Relaxed surfaces of Rb2Sn2O3 (R-3m)

Miller indices refer to the conventional cell with roughly a = 6.1 Å, c = 15.0 Å. A slab's termination, or an adsorbate's site, needn't be the most stable one. Unless it was free, the lattice is the bulk crystal's, which may come from another functional.

A (0001) slab (18 O, 12 Rb and 12 Sn atoms), relaxed in r2SCAN+rVV10:
42
Lattice="6.069 0 0 0 10.5119 0 0 0 30.7928" pbc="T T F"
Rb 0 0.024 8.053
Sn 3.035 8.681 9.344
Sn 0 3.547 9.372
O 0 1.7 10.323
O 1.498 9.653 10.3
O 4.571 9.653 10.3
Rb 3.035 1.806 10.419
Rb 0 6.943 10.419
O 1.477 4.335 10.533
O 4.592 4.335 10.533
O 3.035 7.07 10.561
Sn 0 10.495 11.428
Sn 3.035 5.242 11.482
Rb 0 3.493 12.923
Rb 3.035 8.767 12.915
Sn 3.035 1.755 14.349
Sn 0 7.004 14.335
Rb 0 0 15.396
O 3.035 0 15.396
O 1.517 2.618 15.41
O 4.552 2.618 15.41
O 0 5.256 15.396
Rb 3.035 5.256 15.396
O 1.517 7.894 15.383
O 4.552 7.894 15.383
Sn 3.035 8.757 16.444
Sn 0 3.508 16.458
Rb 3.035 1.744 17.878
Rb 0 7.019 17.87
Sn 3.035 5.27 19.311
Sn 0 0.017 19.365
O 3.035 3.442 20.231
O 1.477 6.177 20.26
O 4.592 6.177 20.26
Rb 0 3.569 20.374
Rb 3.035 8.706 20.373
O 1.498 0.859 20.493
O 4.571 0.859 20.493
O 0 8.812 20.47
Sn 3.035 1.831 21.449
Sn 0 6.964 21.421
Rb 0 10.488 22.739

A (0001) slab (9 O, 6 Rb and 6 Sn atoms), relaxed in r2SCAN+rVV10 with the first 7 atoms held:
21
Lattice="6.069 0 0 -3.0345 5.2559 0 0 0 29.3651" pbc="T T F"
Rb 0 3.504 12.914
Sn 3.035 1.752 14.342
Rb 0 0 15.396
O 3.035 0 15.396
O -1.517 2.628 15.396
O 1.517 2.628 15.396
Sn 0 3.504 16.451
Rb 0 0 7.971
Sn 0 3.504 9.293
O 0 1.729 10.307
O -1.537 4.391 10.307
O 1.537 4.391 10.307
Rb 3.035 1.752 10.496
Sn 0 0 11.429
Rb 3.035 1.752 17.938
Sn 0 0 19.347
O 1.554 0.897 20.256
O 4.515 0.897 20.256
O 3.035 3.462 20.256
Rb 0 3.504 20.645
Sn 3.035 1.752 21.381

A (01-15) slab (24 O, 16 Rb and 16 Sn atoms), relaxed in r2SCAN+rVV10:
56
Lattice="6.069 0 0 0 20.1375 0 0 0 26.2655" pbc="T T F"
Rb 0 19.922 7.785
O 3.035 0.225 8.175
Sn 0 16.593 8.738
Sn 3.035 6.646 8.778
Sn 0 9.002 9.088
Rb 3.035 2.668 9.159
Rb 0 12.96 9.307
O 1.464 17.864 9.331
O 4.605 17.864 9.331
O 1.475 7.777 9.558
O 4.594 7.777 9.558
Sn 3.035 19.161 9.727
O 3.035 5.412 10.4
O 0 15.486 10.515
Rb 3.035 15.693 10.499
Rb 0 5.501 10.592
Sn 0 1.881 11.295
Sn 3.035 11.979 11.365
O 1.515 3.191 11.77
O 4.555 3.191 11.77
O 1.496 13.243 11.775
O 4.573 13.243 11.775
Rb 0 18.291 11.791
Rb 3.035 8.262 11.935
Sn 3.035 4.469 12.22
Sn 0 14.558 12.319
O 0 0.945 13.115
Rb 3.035 0.873 13.063
Rb 0 11.043 13.202
O 3.035 10.97 13.15
Sn 3.035 17.495 13.946
Sn 0 7.446 14.045
Rb 0 3.653 14.331
O 1.52 8.725 14.495
O 4.549 8.725 14.495
Rb 3.035 13.762 14.475
O 1.539 18.81 14.491
O 4.53 18.81 14.491
Sn 0 20.074 14.901
Sn 3.035 10.034 14.97
Rb 3.035 6.414 15.673
Rb 0 16.36 15.767
O 3.035 16.567 15.75
O 0 6.503 15.866
Sn 0 12.892 16.539
O 1.56 4.138 16.708
O 4.51 4.138 16.708
O 1.571 14.189 16.935
O 4.498 14.189 16.935
Rb 3.035 19.092 16.958
Rb 0 9.247 17.107
Sn 3.035 2.914 17.178
Sn 0 5.27 17.487
Sn 3.035 15.46 17.528
O 0 11.691 18.091
Rb 3.035 12.131 18.481

A (10-17) slab (36 O, 24 Rb and 24 Sn atoms), relaxed in r2SCAN+rVV10 with the first 34 atoms held:
84
Lattice="12.1381 0 0 -3.0345 13.2305 0 0 0 27.7326" pbc="T T F"
O 1.517 5.923 11.894
O 4.552 5.923 11.894
O 7.586 5.923 11.894
O 10.621 5.923 11.894
Rb 0 12.538 11.894
Rb 6.069 12.538 11.894
Sn 3.035 10.378 12.56
Sn 9.104 10.378 12.56
Rb 0 8.359 12.88
O 3.035 8.359 12.88
Rb 6.069 8.359 12.88
O 9.104 8.359 12.88
Sn 3.035 6.339 13.2
Sn 9.104 6.339 13.2
Rb 0 4.179 13.866
Rb 6.069 4.179 13.866
O -1.517 10.795 13.866
O 1.517 10.795 13.866
O 4.552 10.795 13.866
O 7.586 10.795 13.866
Sn 3.035 2.02 14.532
Sn 9.104 2.02 14.532
Rb 0 0 14.852
O 3.035 0 14.852
Rb 6.069 0 14.852
O 9.104 0 14.852
Sn 0 11.211 15.172
Sn 6.069 11.211 15.172
O 1.517 2.436 15.838
O 4.552 2.436 15.838
O 7.586 2.436 15.838
O 10.621 2.436 15.838
Rb 3.035 9.051 15.838
Rb 9.104 9.051 15.838
Rb -0.201 2.769 8.042
Sn 2.882 0.72 8.571
Sn 8.822 0.747 8.617
O 5.815 11.936 8.839
O -0.311 11.927 8.911
Rb 2.65 11.909 9.067
Rb 8.708 11.878 9.061
Sn -0.509 9.97 9.305
Sn 5.554 10 9.305
O 10.48 1.125 9.844
O 1.304 1.164 9.796
O 4.334 1.032 9.985
Rb 2.827 7.695 10.047
Rb 8.831 7.695 10.044
O 7.477 0.957 10.102
O 1.067 9.739 10.385
O 7.12 9.774 10.402
Sn -0.026 5.547 10.587
Sn 6.044 5.464 10.586
O -0.106 3.52 10.814
Rb 2.997 3.49 10.912
Rb 8.972 3.464 10.969
O 6.004 3.492 11.067
Sn -0.135 1.506 11.192
Sn 5.896 1.472 11.259
Sn -0.171 6.885 16.472
Sn 5.934 6.856 16.541
O -0.065 4.865 16.664
Rb 2.903 4.895 16.766
Rb 9.066 4.867 16.819
O 5.962 4.841 16.918
Sn 6.042 2.814 17.145
Sn -0.024 2.894 17.147
O -1.979 11.813 17.315
O 4.096 11.85 17.356
O 1.409 7.397 17.632
Rb 2.766 0.66 17.686
Rb 8.891 0.667 17.687
O 10.404 7.323 17.745
O 4.412 7.237 17.891
O 7.374 7.196 17.937
Sn 2.514 11.606 18.426
Sn 8.601 11.603 18.426
Rb -0.379 9.673 18.662
Rb 5.668 9.719 18.676
O 8.798 9.652 18.838
O 2.776 9.665 18.876
Sn 2.754 7.623 19.115
Sn 8.954 7.627 19.163
Rb 5.867 5.592 19.691
